Relaxed structures: P63/mmc Hf(10-10) on R-3m BaGeF6(01-12)

7 cells of Hf(10-10) on 3 of BaGeF6(01-12), with [0001] along [01-1-1]; the film is strained by −2.1% and −4.2% in the plane and +2.8% along its normal. The learned potential PET-MAD placed the film on the substrate, for up to three pairs of terminations. DFT then relaxed up to 6 Å on each side of the interface, with the rest of the substrate held and the rest of the film rigid, and the same atoms of each slab alone.

The interface (Ba18F108Ge18Hf70), relaxed in r2SCAN+rVV10:
214
Lattice="4.8121 0 0 0 21.8124 0 0 0 46.08" pbc="T T F"
F 2.987 7.266 6.687
F 2.987 14.536 6.687
F 2.987 21.807 6.687
F 0.084 1.364 7.732
F 0.079 5.893 7.734
F 0.084 8.635 7.732
F 0.079 13.164 7.734
F 0.084 15.905 7.732
F 0.079 20.434 7.734
Ge 3.819 7.266 8.213
Ge 3.819 14.537 8.213
Ge 3.819 21.808 8.213
Ba 1.457 3.631 8.451
Ba 1.457 10.902 8.451
Ba 1.457 18.173 8.451
F 2.65 1.253 8.919
F 2.65 6.013 8.927
F 2.65 8.524 8.919
F 2.65 13.284 8.927
F 2.65 15.795 8.919
F 2.65 20.555 8.927
F 3.799 3.633 9.761
F 3.799 10.904 9.761
F 3.799 18.175 9.761
F 4.565 7.268 9.884
F 4.565 14.539 9.884
F 4.565 21.81 9.884
F 0.846 2.394 10.849
F 0.845 4.873 10.846
F 0.846 9.665 10.849
F 0.845 12.144 10.846
F 0.846 16.936 10.849
F 0.845 19.415 10.846
Ba 2.1 0 11.352
Ge 4.5 3.634 11.447
Ba 2.1 7.271 11.352
Ge 4.5 10.905 11.447
Ba 2.1 14.541 11.352
Ge 4.5 18.176 11.447
F 3.338 2.392 12.001
F 3.338 4.878 11.999
F 3.338 9.662 12.001
F 3.338 12.149 11.999
F 3.338 16.933 12.001
F 3.338 19.42 11.999
F 4.441 0 12.866
F 4.441 7.271 12.866
F 4.441 14.542 12.866
F 0.419 3.635 13.085
F 0.419 10.906 13.085
F 0.419 18.177 13.085
F 1.523 1.254 13.928
F 1.523 6.017 13.928
F 1.523 8.525 13.928
F 1.523 13.288 13.928
F 1.523 15.796 13.928
F 1.523 20.559 13.928
Ge 0.364 0 14.515
Ba 2.77 3.635 14.515
Ge 0.364 7.271 14.515
Ba 2.77 10.906 14.515
Ge 0.364 14.542 14.515
Ba 2.77 18.177 14.515
F 4.017 1.254 15.102
F 4.017 6.017 15.102
F 4.017 8.525 15.102
F 4.017 13.288 15.102
F 4.017 15.796 15.102
F 4.017 20.559 15.102
F 0.309 3.635 15.944
F 0.309 10.906 15.944
F 0.309 18.177 15.944
F 1.099 0 16.164
F 1.099 7.271 16.164
F 1.099 14.542 16.164
F 2.204 2.381 17.006
F 2.204 4.889 17.006
F 2.204 9.652 17.006
F 2.204 12.16 17.006
F 2.204 16.923 17.006
F 2.204 19.431 17.006
Ba 3.451 0 17.593
Ge 1.045 3.635 17.593
Ba 3.451 7.271 17.593
Ge 1.045 10.906 17.593
Ba 3.451 14.542 17.593
Ge 1.045 18.177 17.593
F 4.698 2.381 18.18
F 4.698 4.889 18.18
F 4.698 9.652 18.18
F 4.698 12.16 18.18
F 4.698 16.923 18.18
F 4.698 19.431 18.18
F 0.99 0 19.023
F 0.99 7.271 19.023
F 0.99 14.542 19.023
F 1.78 3.635 19.242
F 1.78 10.906 19.242
F 1.78 18.177 19.242
F 2.917 1.214 20.104
F 2.816 5.967 20.064
F 2.95 8.464 20.068
F 2.772 13.237 20.092
F 2.955 15.722 20.124
F 2.816 20.517 20.071
Ba 4.162 10.949 20.614
Ge 1.715 0.002 20.673
Ge 1.729 7.272 20.66
Ge 1.701 14.551 20.685
Ba 4.144 18.205 20.654
Ba 4.151 3.682 20.768
F 0.471 6.128 21.235
F 0.695 8.64 21.249
F 0.379 13.463 21.225
F 0.646 1.313 21.296
F 0.706 15.929 21.271
F 0.481 20.632 21.252
F 1.712 11.476 22.082
F 1.688 18.436 22.202
F 2.446 7.164 22.291
F 2.47 21.721 22.298
F 1.745 3.853 22.414
F 2.404 14.412 22.354
F 3.241 9.614 22.762
F 3.493 16.82 23.009
F 3.688 2.475 23.306
F 3.861 4.992 23.264
F 3.874 11.972 23.266
F 3.768 19.259 23.372
Ge 2.418 10.967 23.627
Ba 4.729 0.021 23.828
Ba 4.73 7.491 23.753
Ba 4.774 14.505 23.828
Ge 2.458 18.078 23.76
Ge 2.635 3.836 24.033
F 0.988 10.003 24.009
F 1.226 16.874 24.205
F 1.845 12.415 24.619
F 1.618 19.411 24.697
F 2.313 0.27 24.903
F 2.34 7.313 24.918
F 3.191 10.287 25.125
F 3.19 17.718 25.428
F 3.615 2.184 26.026
Hf 2.335 0.6 26.942
Hf 2.385 3.829 26.949
Hf 2.351 6.921 26.921
Hf 2.287 13.149 26.892
Hf 2.237 19.381 26.919
Hf 2.35 16.168 26.974
Hf 2.462 9.969 27.099
Hf 0.031 2.22 27.842
Hf 4.739 14.651 27.855
Hf 4.775 5.354 27.984
Hf 4.797 8.431 28.128
Hf 4.792 11.587 28.123
Hf 4.789 17.782 28.124
Hf 4.726 20.883 28.091
Hf 2.44 2.222 29.737
Hf 2.369 14.674 29.713
Hf 2.387 5.354 29.793
Hf 2.394 11.583 29.821
Hf 2.4 17.809 29.762
Hf 2.366 20.898 29.812
Hf 2.394 8.448 29.859
Hf 0.009 0.674 30.835
Hf 0.006 3.772 30.842
Hf 4.806 16.242 30.85
Hf 4.805 6.895 30.874
Hf 4.801 10.026 30.878
Hf 4.798 13.142 30.866
Hf 0.001 19.347 30.886
Hf 2.397 0.663 32.63
Hf 2.397 3.78 32.63
Hf 2.397 6.896 32.63
Hf 2.397 10.012 32.63
Hf 2.397 13.128 32.63
Hf 2.397 16.244 32.63
Hf 2.397 19.36 32.63
Hf 4.803 2.223 33.693
Hf 4.803 5.339 33.693
Hf 4.803 8.455 33.693
Hf 4.803 11.571 33.693
Hf 4.803 14.687 33.693
Hf 4.803 17.803 33.693
Hf 4.803 20.919 33.693
Hf 2.397 2.225 35.441
Hf 2.397 5.341 35.441
Hf 2.397 8.457 35.441
Hf 2.397 11.573 35.441
Hf 2.397 14.689 35.441
Hf 2.397 17.805 35.441
Hf 2.397 20.921 35.441
Hf 4.803 0.665 36.554
Hf 4.803 3.781 36.554
Hf 4.803 6.897 36.554
Hf 4.803 10.013 36.554
Hf 4.803 13.129 36.554
Hf 4.803 16.245 36.554
Hf 4.803 19.361 36.554
Hf 2.404 0.665 38.288
Hf 2.404 3.781 38.288
Hf 2.404 6.897 38.288
Hf 2.404 10.013 38.288
Hf 2.404 13.129 38.288
Hf 2.404 16.245 38.288
Hf 2.404 19.361 38.288
Hf 4.811 2.222 39.324
Hf 4.811 5.338 39.324
Hf 4.811 8.454 39.324
Hf 4.811 11.57 39.324
Hf 4.811 14.686 39.324
Hf 4.811 17.802 39.324
Hf 4.811 20.918 39.324

The strained slab of P63/mmc Hf(10-10) alone (Hf70), relaxed in r2SCAN+rVV10:
70
Lattice="4.8121 0 0 0 21.8124 0 0 0 25.6" pbc="T T F"
Hf 2.413 0.942 6.656
Hf 2.413 4.058 6.656
Hf 2.413 7.174 6.655
Hf 2.412 10.29 6.656
Hf 2.413 13.407 6.655
Hf 2.413 16.522 6.655
Hf 2.413 19.638 6.656
Hf 0.006 2.502 7.649
Hf 0.006 5.618 7.649
Hf 0.006 8.734 7.649
Hf 0.006 11.85 7.649
Hf 0.006 14.966 7.649
Hf 0.006 18.082 7.649
Hf 0.006 21.198 7.649
Hf 2.412 2.495 9.438
Hf 2.412 5.611 9.438
Hf 2.411 8.727 9.438
Hf 2.412 11.843 9.437
Hf 2.411 14.959 9.437
Hf 2.412 18.075 9.437
Hf 2.411 21.192 9.438
Hf 0.005 0.938 10.507
Hf 0.005 4.054 10.507
Hf 0.005 7.17 10.507
Hf 0.005 10.286 10.506
Hf 0.005 13.402 10.506
Hf 0.005 16.518 10.507
Hf 0.005 19.634 10.507
Hf 2.41 0.934 12.273
Hf 2.41 4.051 12.273
Hf 2.41 7.167 12.273
Hf 2.41 10.283 12.273
Hf 2.41 13.399 12.273
Hf 2.41 16.515 12.273
Hf 2.41 19.631 12.273
Hf 0.004 2.493 13.336
Hf 0.004 5.609 13.336
Hf 0.004 8.726 13.336
Hf 0.004 11.842 13.336
Hf 0.004 14.958 13.336
Hf 0.004 18.074 13.336
Hf 0.004 21.19 13.336
Hf 2.411 2.495 15.084
Hf 2.411 5.612 15.084
Hf 2.411 8.728 15.084
Hf 2.411 11.844 15.084
Hf 2.411 14.96 15.084
Hf 2.411 18.076 15.084
Hf 2.411 21.192 15.084
Hf 0.004 0.936 16.197
Hf 0.004 4.052 16.197
Hf 0.004 7.168 16.197
Hf 0.004 10.284 16.197
Hf 0.004 13.4 16.197
Hf 0.004 16.516 16.197
Hf 0.004 19.632 16.197
Hf 2.417 0.936 17.931
Hf 2.417 4.052 17.931
Hf 2.417 7.168 17.931
Hf 2.417 10.284 17.931
Hf 2.417 13.4 17.931
Hf 2.417 16.516 17.931
Hf 2.417 19.632 17.931
Hf 0.013 2.493 18.967
Hf 0.013 5.609 18.967
Hf 0.013 8.725 18.967
Hf 0.013 11.841 18.967
Hf 0.013 14.957 18.967
Hf 0.013 18.073 18.967
Hf 0.013 21.189 18.967
